Relaxed surfaces of FeCoO4H2 (C2/m)

Miller indices refer to the conventional cell with roughly a = 9.2 Å, b = 2.9 Å, c = 5.1 Å, beta = 101.3°. A slab's termination, or an adsorbate's site, needn't be the most stable one. Unless it was free, the lattice is the bulk crystal's, which may come from another functional.

A (100) slab (12 Co, 12 Fe, 24 H and 48 O atoms), relaxed in r2SCAN+rVV10:
96
Lattice="5.8261 0 0 0 10.2457 0 0 0 27.104" pbc="T T F"
H 5.821 2.969 7.13
H 0.023 8.095 7.126
H 2.935 2.915 7.155
H 2.907 8.037 7.153
O 4.377 1.048 8.005
O 0.004 3.342 8.02
O 2.928 3.334 8.027
O 1.465 6.169 8.004
O 0.013 8.465 8.018
O 2.914 8.456 8.024
O 1.465 0.995 8.059
O 4.378 6.116 8.059
Fe 5.798 0.124 8.923
Fe 0.044 5.247 8.923
Fe 2.955 0.203 9.038
Fe 2.887 5.325 9.038
Co 1.482 2.604 9.067
Co 4.364 2.599 9.061
Co 1.478 7.721 9.058
Co 4.36 7.726 9.065
O 0.005 1.866 10.044
O 1.466 4.28 9.965
O 4.378 4.256 9.999
O 0.011 6.989 10.041
O 1.464 9.378 9.996
O 4.376 9.402 9.962
O 2.929 1.893 10.059
O 2.914 7.016 10.057
H 4.381 4.198 11.015
H 1.461 9.32 11.012
H 5.822 1.951 11.088
H 0.02 7.071 11.086
H 2.94 1.985 11.498
H 1.465 4.261 11.522
H 2.902 7.106 11.496
H 4.375 9.384 11.519
O 0.01 1.932 12.513
O 2.917 1.923 12.532
O 1.468 4.348 12.542
O 4.369 4.303 12.532
O 0.005 7.05 12.511
O 2.924 7.044 12.531
O 1.472 9.427 12.528
O 4.373 9.472 12.538
Fe 1.404 0.912 13.436
Fe 4.437 6.034 13.437
Co 2.937 3.552 13.522
Co 5.812 3.553 13.523
Co 0.028 8.675 13.518
Co 2.903 8.675 13.519
Fe 4.436 1.071 13.604
Fe 1.405 6.193 13.605
O 0.004 0.051 14.527
O 2.923 0.059 14.508
O 1.468 2.756 14.502
O 4.369 2.802 14.514
O 0.01 5.177 14.533
O 2.918 5.182 14.511
O 1.472 7.924 14.509
O 4.372 7.88 14.5
H 1.465 2.844 15.521
H 2.938 5.121 15.545
H 4.375 7.967 15.521
H 2.901 10.243 15.542
H 0.018 0.033 15.956
H 4.381 2.909 16.031
H 5.821 5.158 15.955
H 1.459 8.03 16.027
O 0.01 0.118 16.998
O 2.912 0.091 16.983
O 4.377 2.851 17.047
O 0.003 5.241 17
O 2.926 5.213 16.985
O 1.463 7.972 17.043
O 1.464 2.827 17.081
O 4.376 7.949 17.076
Fe 2.885 1.78 18.005
Co 1.48 4.503 17.977
Co 4.363 4.508 17.983
Fe 2.954 6.904 18.003
Co 1.477 9.63 17.98
Co 4.359 9.625 17.974
Fe 0.043 1.861 18.12
Fe 5.797 6.983 18.119
O 1.463 0.934 19.037
O 4.377 0.988 18.983
O 0.001 3.766 19.025
O 2.926 3.772 19.017
O 1.463 6.114 18.984
O 4.376 6.061 19.038
O 0.012 8.888 19.021
O 2.914 8.893 19.013
H 5.817 4.141 19.915
H 2.934 4.188 19.89
H 0.021 9.264 19.911
H 2.906 9.306 19.887
